Relaxed structures from a DFT study of the aqueous cleavage of the Si-H bond of Si(GeH3)F2-H (a cluster model of SiGe) by F⁻; 3 further explicit waters

They can include metastable forms and fragments. Learned potentials proposed many of the starting structures.

The reactants' complex (3 F, 1 Ge, 10 H, 3 O and 1 Si atoms, charge -1, singlet), relaxed in B3LYP-D4 in a continuum of water:
18
pbc="F F F"
F -3.045 0.142 0.801
Si -1.723 0.31 -0.146
F -2.443 1.035 -1.439
Ge -0.234 1.929 0.746
H -1.357 -1.01 -0.673
F 1.418 -2.014 1.192
O 2.412 -0.966 -0.879
O -0.73 -0.9 1.897
O 0.561 0.602 -2.126
H 1.182 1.353 0.902
H -0.734 2.38 2.135
H -0.169 3.171 -0.166
H 2.73 -1.692 -1.435
H -1.355 -1.608 2.107
H 0.116 0.048 -2.784
H 0.127 -1.37 1.624
H 1.224 0 -1.699
H 2.019 -1.408 -0.055

The products' complex (3 F, 1 Ge, 10 H, 3 O and 1 Si atoms, charge -1, singlet), relaxed in B3LYP-D4 in a continuum of water:
18
pbc="F F F"
F 1.269 -2.807 -0.801
Si 0.81 -1.229 -0.657
F 1.584 -0.874 -2.154
Ge -1.323 -0.526 -1.489
H 0.566 2.439 -1.698
F 0.043 -1.635 0.856
O -1.476 0.023 2.416
O 0.94 1.528 2.162
O 1.878 -0.25 0.192
H -2.308 -1.719 -1.566
H -1.284 0.108 -2.899
H -1.989 0.509 -0.551
H -2.132 0.418 1.821
H 0.064 1.131 2.349
H -1.007 -0.629 1.854
H 0.526 2.387 -0.94
H 1.313 0.93 1.479
H 2.526 0.194 -0.375

An intermediate (3 F, 1 Ge, 10 H, 3 O and 1 Si atoms, charge -1, singlet), relaxed in B3LYP-D4 in a continuum of water:
18
pbc="F F F"
F -0.483 -1.003 -1.896
Si -0.584 -1.904 -0.497
F -1.94 -0.888 0.004
Ge 0.724 -1.203 1.387
H -1.507 -3.062 -0.562
F 0.738 -2.882 -1.037
O -1.784 1.796 0.329
O 0.885 2.397 0.134
O 1.426 1.094 -2.27
H 1.081 -2.415 2.285
H 2.077 -0.6 0.938
H 0.048 -0.158 2.305
H -2.149 1.997 1.204
H -1.868 0.821 0.237
H -0.074 2.184 0.257
H 1.338 1.904 0.835
H 0.804 0.348 -2.231
H 1.27 1.573 -1.423

An intermediate (3 F, 1 Ge, 10 H, 3 O and 1 Si atoms, charge -1, singlet), relaxed in B3LYP-D4 in a continuum of water:
18
pbc="F F F"
F -3.127 0.81 1.491
Si -1.498 0.676 0.962
F -1.599 -0.975 0.941
Ge -1.941 1.827 -1.091
H -0.988 1.276 2.214
F 1.842 -0.464 2.03
O 2.542 -2.285 0.314
O 1.118 -0.977 -1.62
O 0.326 0.537 0.456
H -1.102 1.287 -2.272
H -3.429 1.756 -1.508
H -1.59 3.328 -0.954
H 2.339 -1.607 1.021
H 0.42 -1.556 -1.963
H 0.991 0.121 1.188
H 1.66 -1.547 -1.016
H 0.532 0.041 -0.386
H 3.502 -2.249 0.192

An intermediate (3 F, 1 Ge, 10 H, 3 O and 1 Si atoms, charge -1, singlet), relaxed in B3LYP-D4 in a continuum of water:
18
pbc="F F F"
F 2.307 1.559 -1.33
Si 1.136 0.867 -0.288
F 0.837 2.372 0.533
Ge -0.709 1.432 -1.803
H 2.116 0.478 0.776
F 1.285 -0.702 -1.025
O -2.023 -1.624 -0.298
O 0.94 -1.372 2.97
O -0.268 0.029 0.969
H -0.942 0.478 -3.021
H -2.134 1.529 -1.168
H -0.546 2.83 -2.485
H -2.522 -1.063 -0.913
H 1.887 -1.158 2.935
H 0.903 -2.329 2.815
H -1.536 -2.237 -0.872
H -0.898 -0.59 0.515
H 0.168 -0.5 1.688

An intermediate (3 F, 1 Ge, 10 H, 3 O and 1 Si atoms, charge -1, singlet), relaxed in B3LYP-D4 in a continuum of water:
18
pbc="F F F"
F 0.333 1.931 0.21
Si 1.615 0.828 -0.318
F 2.892 -0.241 -0.865
Ge 1.227 -0.634 1.548
H 2.568 1.966 -0.29
F -1.799 -2.727 -0.886
O -2.182 1.209 0.855
O -1.825 -0.35 -1.369
O 0.724 0.549 -1.739
H 2.485 -0.781 2.443
H 0.896 -2.073 1.072
H 0.074 -0.219 2.497
H -1.261 1.528 0.718
H -1.799 -1.731 -1.077
H -0.905 -0.033 -1.563
H -2.081 0.156 -0.556
H -2.137 0.68 1.666
H 1.174 -0.058 -2.347

An intermediate (3 F, 1 Ge, 10 H, 3 O and 1 Si atoms, charge -1, singlet), relaxed in B3LYP-D4 in a continuum of water:
18
pbc="F F F"
F 1.317 1.091 0.386
Si -0.126 0.545 1.515
F -0.366 2.242 1.833
Ge -1.618 0.729 -0.432
H 0.906 0.446 2.604
F 0.305 -1.14 1.017
O 1.859 0.103 -1.77
O 0.597 -2.021 -1.416
O -1.477 0.006 2.498
H -1.034 1.397 -1.721
H -2.213 -0.607 -0.995
H -2.908 1.58 -0.177
H 1.653 0.556 -0.842
H 0.388 -1.791 -0.471
H 1.351 -0.824 -1.731
H -0.256 -2.011 -1.878
H 2.815 -0.077 -1.816
H -1.194 -0.224 3.395
